Relaxed structures from a DFT study of a Ge dangling bond (backed by two Si and one Ge) near the interface of SiO2 on relaxed Si0.5Ge0.5(001)

They can include metastable forms and reference structures, such as a clean host or a free molecule. Learned potentials proposed many of the starting structures, and made any amorphous part.

A reaction's end (Ge47H4O72Si89), relaxed in r2SCAN:
212
Lattice="11.1006 0 0 0 11.1006 0 0.0499 0.6202 30.3851" pbc="T T T"
O 10.452 5.537 0.114
O 10.969 0.374 0.322
O 5.381 9.194 0.406
O 3.541 10.97 0.448
Ge 6.652 1.167 0.522
Ge 1.692 7.331 0.473
Si 4.704 4.788 0.705
Si 6.623 6.308 0.734
Si 0.977 1.483 0.802
Si 9.942 10.29 0.812
Si 9.53 4.455 0.901
Si 5.864 8.311 1.705
Si 2.723 0.333 1.826
Ge 5.642 2.94 1.916
Si 2.861 5.752 1.874
Ge 0.121 8.578 1.922
Si 8.245 0.175 2.047
Ge 10.986 3.048 2.103
Si 8.208 5.662 2.316
Ge 4.247 7.194 3.222
Ge 4.142 1.599 3.289
Si 1.469 4.392 3.302
Ge 9.746 7.186 3.344
Si 6.993 9.75 3.296
Si 1.548 9.906 3.297
Ge 9.612 1.583 3.456
Si 6.952 4.178 3.543
Ge 5.549 11.189 4.639
Ge 0.054 0.135 4.69
Si 2.803 3.004 4.702
Ge 0.049 5.728 4.712
Ge 5.526 5.689 4.729
Si 2.877 8.544 4.691
Si 8.387 8.535 4.76
Si 8.342 2.932 4.919
Ge 6.95 1.468 6.146
Ge 1.45 1.574 6.087
Si 4.131 4.346 6.134
Ge 1.483 7.137 6.081
Ge 7.01 7.087 6.098
Si 4.179 9.891 6.111
Si 9.747 9.895 6.125
Si 9.752 4.357 6.151
Si 2.811 0.153 7.484
Ge 0.058 2.978 7.51
Ge 5.566 2.962 7.495
Si 2.784 5.709 7.503
Si 8.363 5.697 7.511
Ge 0.066 8.534 7.499
Ge 5.604 8.534 7.481
Si 8.368 11.22 7.517
Ge 4.157 1.561 8.896
Ge 9.73 1.552 8.886
Si 1.447 4.345 8.898
Si 7.005 4.318 8.884
Ge 4.174 7.117 8.863
Ge 9.729 7.114 8.881
Si 1.467 9.897 8.897
Si 7.005 9.88 8.892
Si 2.818 2.998 10.269
Si 8.378 2.963 10.269
Ge 5.577 5.692 10.252
Ge 11.115 5.674 10.28
Si 2.828 8.521 10.27
Si 8.361 8.527 10.252
Ge 0.055 11.253 10.295
Ge 5.607 11.262 10.278
Ge 1.458 7.075 11.644
Ge 7.01 7.106 11.63
Si 4.197 9.889 11.643
Si 9.705 9.877 11.635
Ge 1.473 1.611 11.678
Ge 7.027 1.588 11.691
Si 4.171 4.346 11.66
Si 9.714 4.307 11.683
Si 8.323 5.667 13.024
Ge 5.61 8.523 13.025
Ge 11.09 8.467 12.975
Si 2.877 11.291 13.008
Ge 0.051 3.006 13.114
Ge 5.611 3.048 13.057
Si 2.787 5.652 13.069
Si 8.395 11.244 13.053
Si 1.388 9.915 14.218
Ge 4.283 1.576 14.436
Ge 9.716 7 14.405
Ge 4.151 7.094 14.39
Si 7.041 9.866 14.409
Ge 9.729 1.573 14.48
Si 6.947 4.449 14.513
Si 1.491 4.302 14.571
Si 3.007 8.856 15.481
Si 8.318 3.021 15.806
Si 8.378 8.457 15.754
Ge 0.146 11.232 15.781
Ge 5.688 11.207 15.825
Si 2.831 2.827 15.913
Ge 11.12 5.678 15.957
Ge 5.511 5.844 15.962
H 2.028 7.928 16.535
Si 10.155 9.458 16.924
Si 2.123 0.741 16.997
Si 7.108 1.553 17.142
Si 4.197 4.267 17.243
Si 0.616 7.673 17.181
Ge 3.92 10.153 17.21
Si 6.96 7.305 17.269
Ge 9.801 4.122 17.356
H 10.811 3.067 17.824
O 8.337 0.95 18.093
O 7.632 6.164 18.211
O 6.419 8.443 18.327
Si 5.479 2.651 18.408
O 3.224 5.059 18.362
O 9.769 9.867 18.476
O 1.817 0.733 18.649
O 0.946 7.671 18.792
O 4.296 1.606 18.857
Si 8.778 5.438 19.084
Si 8.887 11.015 19.203
Si 2.852 1.56 19.58
O 2.151 2.999 19.644
Si 2.321 4.575 19.622
O 0.841 5.202 19.565
O 9.784 6.593 19.646
O 6.176 3.114 19.799
Si 6.547 9.089 19.806
Si 0.276 6.679 19.887
O 7.577 10.329 19.866
O 9.835 0.661 20.303
O 5.093 9.605 20.331
O 8.089 4.768 20.393
Si 6.648 4.205 20.873
O 5.53 5.374 20.917
O 7.06 7.966 20.878
O 2.95 4.988 21.044
O 3.126 1.041 21.073
O 3.851 7.411 21.083
O 0.635 7.154 21.376
Si 4.156 5.9 21.569
Si 4.291 8.895 21.555
Si 10.383 11.381 21.787
O 2.998 9.725 22.024
O 9.886 9.861 22.007
O 0.881 11.389 22.058
Si 2.482 11.25 22.243
O 6.791 3.461 22.286
Si 6.811 7.944 22.482
O 5.383 8.686 22.761
O 9.703 1.254 22.871
O 6.825 6.433 23.038
Si 0.501 6.903 22.963
O 4.162 5.802 23.183
O 10.983 5.452 23.293
O 7.965 8.686 23.291
Si 9.501 9.105 23.371
O 10.569 7.943 23.611
O 3.023 0.628 23.691
O 1.928 7.069 23.681
Si 6.476 3.044 23.81
O 5.067 2.276 23.928
Si 9.189 1.962 24.223
O 9.672 3.475 24.158
O 7.578 1.967 24.292
Si 3.182 6.327 24.364
Si 10.051 4.973 24.525
Si 7.123 5.911 24.548
O 9.557 10.053 24.641
Si 3.976 1.41 24.743
O 6.517 4.411 24.697
O 8.724 5.87 24.72
O 2.73 5.052 25.232
O 3.924 7.396 25.312
O 3.054 2.465 25.539
O 9.758 1.292 25.585
O 6.497 6.97 25.609
O 4.674 11.526 25.84
O 10.867 5.034 25.909
Si 10.123 10.848 25.884
O 0.628 10.668 26.019
Si 3.133 3.893 26.27
Si 5.165 7.571 26.335
O 5.236 9.129 26.776
O 4.58 4.165 26.935
Si 4.482 10.53 27.117
O 9.446 10.251 27.231
O 2.889 10.296 27.305
Si 1.418 10.917 27.416
O 2.122 3.879 27.503
Si 10.601 5.027 27.494
O 1.353 1.392 27.713
O 4.94 6.68 27.669
O 9.097 5.545 27.817
O 10.793 3.523 28.105
Si 5.139 5.128 28.103
O 0.561 6.062 28.164
Si 1.171 2.87 28.305
O 6.691 4.699 28.254
O 5.004 11.149 28.538
Si 10.138 9.699 28.585
O 0.603 10.158 28.591
O 10.183 8.102 28.752
Si 7.964 5.389 28.956
Si 0.161 7.051 29.387
O 4.399 4.954 29.532
O 7.44 6.792 29.626
H 7.424 2.298 29.668
O 9.319 10.331 29.821
O 1.604 2.85 29.854
O 8.574 4.44 30.139
Si 5.055 11.27 30.177
H 2.772 8.949 30.337

A reaction's end (Ge47H4O72Si89), relaxed in r2SCAN:
212
Lattice="11.1006 0 0 0 11.1006 0 0.0499 0.6202 30.3851" pbc="T T T"
O 10.446 5.538 0.118
O 10.959 0.371 0.324
O 5.372 9.19 0.41
O 3.534 10.967 0.445
Ge 6.645 1.162 0.523
Ge 1.686 7.327 0.478
Si 4.698 4.783 0.702
Si 6.617 6.304 0.734
Si 0.967 1.481 0.799
Si 9.934 10.284 0.81
Si 9.525 4.452 0.9
Si 5.856 8.306 1.707
Si 2.714 0.33 1.822
Ge 5.633 2.934 1.916
Si 2.854 5.744 1.874
Ge 0.112 8.573 1.924
Si 8.237 0.168 2.048
Ge 10.977 3.043 2.104
Si 8.199 5.655 2.317
Ge 4.238 7.185 3.224
Ge 4.132 1.592 3.289
Si 1.461 4.386 3.304
Ge 9.737 7.18 3.345
Si 6.985 9.744 3.298
Si 1.538 9.901 3.297
Ge 9.602 1.577 3.457
Si 6.942 4.171 3.545
Ge 5.539 11.182 4.64
Ge 0.043 0.128 4.692
Si 2.792 2.995 4.704
Ge 0.04 5.721 4.714
Ge 5.516 5.681 4.731
Si 2.865 8.535 4.691
Si 8.377 8.527 4.762
Si 8.332 2.924 4.922
Ge 1.439 1.565 6.09
Si 4.121 4.337 6.136
Ge 1.47 7.13 6.087
Ge 7.001 7.078 6.101
Si 4.169 9.879 6.11
Si 9.735 9.889 6.128
Ge 6.939 1.46 6.15
Si 9.743 4.35 6.151
Ge 0.047 2.97 7.511
Ge 5.554 2.953 7.5
Si 2.773 5.698 7.506
Si 8.354 5.688 7.514
Ge 0.049 8.527 7.505
Ge 5.594 8.524 7.484
Si 2.798 11.236 7.482
Si 8.356 11.212 7.523
Ge 4.144 1.54 8.891
Ge 9.72 1.545 8.89
Si 1.436 4.334 8.902
Si 6.998 4.308 8.887
Ge 4.164 7.105 8.866
Ge 9.712 7.105 8.892
Si 1.453 9.887 8.902
Si 6.993 9.869 8.899
Si 2.797 2.964 10.262
Si 8.368 2.955 10.274
Ge 5.568 5.682 10.256
Ge 11.105 5.665 10.284
Si 2.814 8.505 10.271
Si 8.343 8.52 10.269
Ge 0.043 11.246 10.301
Ge 5.594 11.25 10.284
Si 4.173 4.297 11.636
Si 4.162 9.888 11.643
Si 9.7 9.869 11.644
Ge 1.457 1.597 11.697
Ge 7.022 1.571 11.694
Si 9.704 4.303 11.686
Ge 1.445 7.069 11.655
Ge 6.987 7.096 11.654
Si 2.754 5.571 13.03
Si 8.328 5.668 13.039
Ge 11.083 8.468 12.996
Ge 5.594 8.565 13.038
Si 2.855 11.274 13.031
Ge 0.036 3.005 13.123
Ge 5.606 3.021 13.068
Si 8.389 11.238 13.064
Ge 4.3 6.894 14.262
Si 1.373 9.916 14.25
Ge 4.275 1.549 14.448
Ge 9.725 6.996 14.424
Si 7.036 9.872 14.439
Ge 9.714 1.579 14.493
Si 6.97 4.417 14.509
Si 1.47 4.293 14.599
H 3.117 7.476 15.31
Si 8.335 3.028 15.833
Si 8.381 8.456 15.761
Ge 0.094 11.234 15.799
Si 2.823 2.797 15.916
Si 2.559 8.85 15.933
Ge 5.655 11.181 15.852
Ge 0.084 5.764 15.991
Ge 5.56 5.787 15.991
Si 2.087 0.714 17.019
Si 10.152 9.431 16.957
Si 7.102 1.543 17.142
Si 0.802 7.816 17.135
Si 4.194 4.234 17.242
Si 6.973 7.317 17.281
Ge 3.943 10.14 17.347
Ge 9.837 4.171 17.353
H 10.831 3.102 17.825
O 8.335 0.939 18.086
O 7.632 6.174 18.227
O 3.239 5.053 18.349
O 6.417 8.451 18.337
Si 5.493 2.649 18.422
O 9.752 9.851 18.502
O 1.807 0.742 18.673
O 1.025 7.72 18.782
O 4.299 1.634 18.907
Si 8.806 5.473 19.09
Si 8.882 11.017 19.21
O 0.854 5.241 19.531
Si 2.84 1.58 19.598
O 2.131 3.017 19.639
Si 2.32 4.592 19.609
O 9.812 6.647 19.608
O 6.238 3.141 19.776
Si 0.309 6.733 19.843
Si 6.548 9.099 19.819
O 7.566 10.346 19.879
O 9.832 0.672 20.303
O 8.12 4.815 20.412
O 5.098 9.614 20.35
Si 6.678 4.229 20.869
O 5.537 5.376 20.909
O 7.065 7.974 20.887
O 2.955 4.997 21.029
O 3.102 1.065 21.093
O 3.861 7.416 21.091
O 0.647 7.169 21.353
Si 4.163 5.9 21.564
Si 4.293 8.9 21.567
Si 10.375 11.385 21.787
O 2.999 9.731 22.029
O 9.859 9.871 22
O 0.871 11.374 22.071
O 6.802 3.471 22.279
Si 2.473 11.252 22.254
Si 6.81 7.947 22.489
O 5.385 8.691 22.774
O 9.705 1.264 22.871
Si 0.506 6.91 22.937
O 6.816 6.432 23.036
O 4.163 5.79 23.178
O 10.98 5.462 23.275
O 7.967 8.676 23.306
Si 9.501 9.106 23.367
O 10.581 7.953 23.592
O 3.019 0.626 23.702
O 1.932 7.066 23.663
Si 6.478 3.048 23.801
O 5.072 2.274 23.918
Si 9.194 1.97 24.224
O 9.688 3.48 24.168
O 7.583 1.977 24.289
Si 3.181 6.323 24.354
Si 10.056 4.986 24.514
Si 7.121 5.911 24.544
O 9.563 10.053 24.636
Si 3.981 1.413 24.741
O 6.515 4.412 24.694
O 8.722 5.874 24.709
O 2.725 5.055 25.229
O 3.925 7.393 25.303
O 3.061 2.47 25.536
O 9.756 1.292 25.585
O 6.497 6.968 25.609
O 4.678 11.533 25.841
O 10.871 5.063 25.9
Si 10.123 10.849 25.881
O 0.629 10.67 26.018
Si 3.134 3.897 26.266
Si 5.162 7.571 26.329
O 5.234 9.13 26.767
O 4.581 4.172 26.929
Si 4.482 10.531 27.113
O 9.447 10.249 27.227
O 2.889 10.299 27.302
Si 1.418 10.919 27.414
O 2.126 3.88 27.503
Si 10.601 5.035 27.484
O 1.355 1.393 27.712
O 4.937 6.685 27.667
O 9.097 5.55 27.814
O 10.791 3.525 28.083
Si 5.138 5.133 28.099
O 0.561 6.059 28.169
Si 1.167 2.873 28.297
O 6.689 4.704 28.25
O 5.004 11.144 28.538
Si 10.137 9.699 28.582
O 0.602 10.16 28.589
O 10.183 8.102 28.751
Si 7.964 5.391 28.953
Si 0.158 7.049 29.39
O 4.397 4.955 29.529
O 7.438 6.792 29.629
H 7.416 2.3 29.672
O 9.314 10.328 29.817
O 1.586 2.854 29.851
O 8.573 4.439 30.134
Si 5.049 11.265 30.177
H 2.768 8.947 30.347

A reaction's end (Ge47H4O72Si89), relaxed in r2SCAN:
212
Lattice="11.1006 0 0 0 11.1006 0 0.0499 0.6202 30.3851" pbc="T T T"
O 10.456 5.537 0.136
O 10.951 0.374 0.324
O 5.363 9.188 0.421
O 3.531 10.97 0.44
Ge 6.644 1.162 0.532
Ge 1.692 7.331 0.495
Si 4.7 4.783 0.698
Si 6.618 6.302 0.734
Si 0.959 1.486 0.795
Si 9.932 10.284 0.818
Si 9.526 4.449 0.905
Si 5.852 8.299 1.714
Si 2.706 0.332 1.816
Ge 5.627 2.933 1.919
Si 2.855 5.738 1.879
Ge 0.108 8.573 1.933
Si 8.232 0.164 2.055
Ge 10.971 3.037 2.112
Si 8.194 5.649 2.318
Ge 4.234 7.18 3.231
Ge 4.122 1.591 3.287
Si 1.455 4.383 3.306
Ge 9.728 7.177 3.347
Si 6.976 9.739 3.302
Si 1.533 9.904 3.3
Ge 9.595 1.573 3.463
Si 6.934 4.169 3.548
Ge 5.523 11.175 4.638
Ge 0.034 0.124 4.697
Si 2.781 2.99 4.706
Ge 0.029 5.716 4.713
Ge 5.507 5.675 4.737
Si 2.855 8.532 4.693
Si 8.366 8.521 4.765
Si 8.32 2.92 4.925
Ge 6.923 1.452 6.144
Ge 1.427 1.562 6.094
Si 4.108 4.33 6.138
Ge 1.456 7.125 6.085
Ge 6.988 7.075 6.105
Si 4.154 9.877 6.115
Si 9.722 9.881 6.128
Si 9.731 4.347 6.154
Ge 5.537 2.939 7.496
Ge 0.033 2.967 7.514
Si 2.756 5.691 7.505
Si 8.339 5.683 7.517
Ge 0.031 8.515 7.505
Ge 5.574 8.517 7.487
Si 2.78 11.234 7.49
Si 8.336 11.203 7.517
Ge 4.124 1.541 8.901
Ge 9.695 1.54 8.879
Si 1.421 4.332 8.907
Si 6.976 4.296 8.879
Ge 4.141 7.099 8.867
Ge 9.694 7.1 8.897
Si 1.431 9.877 8.901
Si 6.974 9.863 8.897
Ge 5.541 5.658 10.244
Si 8.349 2.949 10.269
Si 2.784 2.973 10.278
Ge 11.09 5.664 10.289
Si 2.788 8.496 10.275
Si 8.312 8.507 10.271
Ge 5.568 11.236 10.282
Ge 11.104 11.232 10.285
Ge 6.953 7.068 11.635
Si 4.155 9.861 11.646
Si 9.665 9.862 11.642
Ge 1.42 1.58 11.667
Ge 6.993 1.568 11.681
Si 4.14 4.324 11.667
Si 9.686 4.294 11.683
Ge 1.426 7.06 11.668
Si 8.305 5.662 13.025
Ge 5.511 8.443 13.037
Ge 11.065 8.48 12.988
Si 2.805 11.248 12.995
Ge 0.021 2.987 13.108
Ge 5.601 3.034 13.058
Si 2.761 5.623 13.085
Si 8.345 11.233 13.056
Si 1.383 9.879 14.272
Ge 4.199 1.588 14.392
Ge 9.702 6.999 14.403
Si 7.007 9.78 14.361
Ge 9.705 1.552 14.472
Si 6.925 4.45 14.513
Ge 4.037 7.081 14.475
Si 1.448 4.287 14.575
Ge 5.258 10.845 15.567
Si 2.63 8.559 15.737
Si 8.366 3.07 15.78
Si 8.37 8.45 15.77
Ge 0.095 11.22 15.785
Si 2.792 2.805 15.931
Ge 0.059 5.746 15.955
Ge 5.496 5.838 15.964
H 6.643 0.501 16.529
Si 10.18 9.414 16.939
Si 2.057 0.726 17.019
Si 0.829 7.763 17.072
Si 4.203 4.244 17.23
Si 7.28 1.696 17.284
Ge 9.849 4.174 17.333
Si 6.952 7.305 17.276
Ge 3.752 10.036 17.269
H 10.831 3.092 17.795
O 8.488 1.086 18.208
O 7.625 6.165 18.219
O 3.258 5.064 18.346
O 6.434 8.461 18.331
Si 5.471 2.643 18.436
O 9.796 9.876 18.483
O 1.8 0.75 18.681
O 1.048 7.673 18.727
O 4.318 1.566 18.869
Si 8.808 5.464 19.065
Si 8.969 11.036 19.242
O 0.865 5.211 19.527
Si 2.865 1.56 19.591
O 2.206 3.017 19.641
Si 2.347 4.596 19.607
O 9.825 6.629 19.581
O 6.185 3.132 19.807
Si 0.324 6.712 19.809
Si 6.587 9.124 19.8
O 7.608 10.377 19.831
O 9.919 0.657 20.347
O 5.139 9.641 20.337
O 8.127 4.783 20.379
Si 6.683 4.23 20.868
O 5.562 5.394 20.9
O 7.116 8.011 20.876
O 2.971 5.025 21.025
O 3.131 1.056 21.089
O 3.903 7.434 21.069
O 0.654 7.162 21.322
Si 4.336 8.914 21.55
Si 4.188 5.919 21.554
Si 10.429 11.379 21.839
O 3.038 9.729 22.023
O 9.898 9.869 22.027
O 0.919 11.369 22.126
O 6.822 3.483 22.282
Si 2.522 11.248 22.266
Si 6.847 7.959 22.476
O 5.423 8.704 22.758
O 9.748 1.265 22.908
Si 0.526 6.894 22.907
O 6.847 6.44 23.015
O 4.196 5.804 23.168
O 10.995 5.448 23.253
O 7.997 8.675 23.313
Si 9.533 9.091 23.383
O 1.954 7.049 23.63
O 10.608 7.931 23.585
O 3.08 0.615 23.707
Si 6.504 3.063 23.806
O 5.103 2.283 23.931
O 9.739 3.477 24.225
O 7.613 1.998 24.294
Si 9.224 1.974 24.256
Si 3.203 6.324 24.34
Si 10.085 5 24.514
Si 7.142 5.926 24.529
O 6.532 4.431 24.69
O 8.742 5.878 24.692
O 9.596 10.03 24.657
Si 4.017 1.417 24.754
O 2.754 5.053 25.216
O 3.935 7.401 25.291
O 3.077 2.469 25.532
O 9.757 1.275 25.615
O 6.513 6.986 25.587
O 10.901 5.128 25.896
Si 10.139 10.835 25.901
O 4.709 11.543 25.862
O 0.645 10.668 26.034
Si 3.152 3.898 26.261
Si 5.176 7.576 26.315
O 5.245 9.132 26.765
O 4.599 4.165 26.926
Si 4.5 10.532 27.123
O 9.459 10.231 27.241
O 2.906 10.304 27.311
Si 1.434 10.921 27.429
O 2.142 3.882 27.497
Si 10.618 5.055 27.478
O 4.953 6.682 27.647
O 1.371 1.397 27.719
O 9.113 5.565 27.812
O 10.8 3.532 28.044
Si 5.155 5.133 28.091
O 6.707 4.708 28.241
O 0.582 6.056 28.192
Si 1.173 2.882 28.287
O 5.022 11.139 28.549
Si 10.152 9.693 28.598
O 0.615 10.163 28.604
O 10.201 8.097 28.767
Si 7.977 5.397 28.949
Si 0.172 7.046 29.41
O 4.411 4.96 29.52
O 7.443 6.793 29.629
H 7.415 2.296 29.679
O 1.566 2.872 29.848
O 9.318 10.32 29.826
O 8.586 4.44 30.126
Si 5.051 11.264 30.187
H 2.773 8.952 30.364

A reaction's end (Ge47H4O72Si89), relaxed in r2SCAN:
212
Lattice="11.1006 0 0 0 11.1006 0 0.0499 0.6202 30.3851" pbc="T T T"
O 10.438 5.544 0.123
O 10.955 0.371 0.325
O 5.37 9.189 0.411
O 3.533 10.967 0.446
Ge 6.644 1.162 0.527
Ge 1.684 7.328 0.484
Si 4.697 4.786 0.703
Si 6.618 6.305 0.738
Si 0.965 1.481 0.797
Si 9.93 10.283 0.811
Si 9.524 4.452 0.904
Si 5.854 8.306 1.711
Si 2.711 0.331 1.823
Ge 5.629 2.936 1.918
Si 2.853 5.745 1.879
Ge 0.108 8.574 1.929
Si 8.235 0.167 2.051
Ge 10.978 3.043 2.106
Si 8.197 5.653 2.322
Ge 4.236 7.187 3.23
Ge 4.128 1.594 3.292
Si 1.459 4.387 3.308
Si 6.981 9.745 3.302
Si 1.535 9.904 3.301
Ge 9.733 7.181 3.35
Ge 9.601 1.578 3.46
Si 6.938 4.172 3.55
Ge 5.534 11.184 4.645
Ge 0.04 0.13 4.697
Si 2.789 2.998 4.709
Ge 0.036 5.722 4.719
Ge 5.513 5.683 4.738
Si 2.861 8.538 4.698
Si 8.373 8.528 4.767
Si 8.328 2.924 4.926
Ge 1.435 1.569 6.096
Si 4.117 4.339 6.143
Ge 1.465 7.131 6.094
Ge 6.995 7.082 6.107
Si 4.164 9.884 6.118
Si 9.731 9.889 6.133
Ge 6.935 1.462 6.155
Si 9.738 4.352 6.157
Ge 0.043 2.974 7.519
Ge 5.55 2.954 7.507
Si 2.768 5.699 7.515
Si 8.349 5.691 7.52
Ge 0.043 8.527 7.513
Ge 5.587 8.526 7.493
Si 2.794 11.245 7.493
Si 8.351 11.211 7.528
Ge 9.713 1.547 8.892
Ge 4.138 1.55 8.908
Si 1.431 4.336 8.913
Si 6.989 4.313 8.894
Ge 4.156 7.109 8.877
Ge 9.704 7.108 8.901
Si 1.449 9.89 8.908
Si 6.988 9.87 8.907
Si 2.796 2.98 10.287
Si 8.362 2.958 10.276
Ge 5.562 5.685 10.266
Ge 11.101 5.671 10.292
Si 2.808 8.511 10.285
Si 8.328 8.515 10.281
Ge 0.034 11.247 10.302
Ge 5.584 11.248 10.292
Si 9.688 9.872 11.644
Ge 1.452 1.59 11.7
Ge 7.009 1.577 11.694
Si 4.153 4.336 11.668
Si 9.699 4.303 11.688
Ge 1.439 7.072 11.665
Ge 6.965 7.102 11.672
Si 4.176 9.875 11.664
Si 8.315 5.667 13.034
Ge 11.074 8.477 12.993
Si 2.848 11.259 13.034
Ge 0.034 2.999 13.118
Ge 5.604 3.044 13.062
Si 2.775 5.642 13.082
Ge 5.543 8.503 13.085
Si 8.371 11.236 13.061
Si 1.393 9.88 14.273
Ge 4.259 1.578 14.428
Ge 9.71 6.999 14.414
Si 7.028 9.841 14.42
Ge 9.707 1.572 14.478
Si 6.94 4.445 14.516
Ge 4.076 7.084 14.468
Si 1.456 4.316 14.571
Si 2.626 8.516 15.728
Si 8.323 3.031 15.807
Si 8.386 8.458 15.774
Ge 0.082 11.211 15.778
Ge 5.713 11.237 15.818
Si 2.827 2.862 15.903
Ge 0.054 5.738 15.968
Ge 5.513 5.835 15.966
Ge 3.747 10.249 16.869
Si 2.008 0.842 16.98
Si 10.191 9.402 16.959
Si 0.837 7.752 17.094
Si 7.134 1.558 17.157
Ge 9.816 4.157 17.331
Si 4.221 4.259 17.255
Si 6.952 7.314 17.272
H 10.807 3.087 17.811
O 8.367 0.914 18.068
O 7.628 6.196 18.235
O 6.376 8.461 18.314
H 3.935 9.865 18.33
Si 5.498 2.63 18.418
O 3.273 5.069 18.375
O 9.795 9.831 18.507
O 1.826 0.737 18.642
O 1.061 7.652 18.743
O 4.327 1.55 18.826
Si 8.798 5.46 19.068
Si 8.908 10.994 19.199
O 0.867 5.186 19.534
Si 2.889 1.543 19.566
O 2.222 2.996 19.636
Si 2.352 4.578 19.621
O 9.83 6.609 19.594
O 6.18 3.098 19.814
Si 0.329 6.687 19.82
Si 6.546 9.091 19.799
O 7.583 10.325 19.854
O 9.843 0.669 20.292
O 5.101 9.615 20.343
O 8.108 4.775 20.375
Si 6.671 4.207 20.866
O 5.542 5.365 20.908
O 7.061 7.962 20.862
O 3.16 1.013 21.053
O 2.956 4.998 21.05
O 3.882 7.411 21.093
O 0.664 7.145 21.327
Si 4.176 5.895 21.572
Si 4.308 8.895 21.57
Si 10.402 11.396 21.775
O 3.01 9.717 22.038
O 9.902 9.879 21.994
O 0.903 11.402 22.037
Si 2.501 11.248 22.236
O 6.824 3.472 22.284
Si 6.83 7.943 22.469
O 5.411 8.696 22.766
O 9.735 1.273 22.863
Si 0.527 6.899 22.914
O 6.835 6.431 23.025
O 4.189 5.788 23.186
O 10.995 5.456 23.27
O 7.998 8.674 23.265
Si 9.53 9.104 23.35
O 1.954 7.058 23.639
O 10.608 7.95 23.568
O 3.042 0.639 23.679
Si 6.501 3.048 23.805
O 5.094 2.276 23.924
Si 9.216 1.97 24.22
O 9.704 3.483 24.178
O 7.605 1.974 24.285
Si 3.195 6.323 24.352
Si 10.071 4.991 24.513
Si 7.137 5.916 24.537
O 9.575 10.038 24.631
Si 3.994 1.417 24.737
O 6.538 4.414 24.695
O 8.738 5.883 24.699
O 2.731 5.059 25.229
O 3.931 7.399 25.3
O 3.068 2.475 25.524
O 9.778 1.282 25.575
O 6.506 6.976 25.596
O 4.678 11.532 25.84
O 10.881 5.078 25.901
Si 10.136 10.837 25.875
O 0.641 10.655 26.014
Si 3.139 3.899 26.264
Si 5.173 7.574 26.322
O 5.244 9.133 26.763
O 4.586 4.173 26.928
Si 4.488 10.531 27.114
O 9.455 10.246 27.222
O 2.896 10.293 27.305
Si 1.425 10.914 27.413
O 2.131 3.875 27.499
Si 10.605 5.037 27.485
O 1.359 1.39 27.699
O 4.949 6.687 27.658
O 9.1 5.55 27.815
O 10.793 3.521 28.071
Si 5.144 5.135 28.097
O 0.566 6.054 28.181
Si 1.169 2.868 28.29
O 6.694 4.704 28.251
O 5.007 11.145 28.539
Si 10.142 9.699 28.581
O 0.606 10.162 28.59
O 10.19 8.102 28.748
Si 7.967 5.391 28.955
Si 0.158 7.049 29.396
O 4.399 4.963 29.526
O 7.439 6.791 29.631
H 7.419 2.293 29.676
O 1.582 2.848 29.845
O 9.316 10.327 29.814
O 8.575 4.437 30.136
Si 5.049 11.265 30.179
H 2.765 8.948 30.35
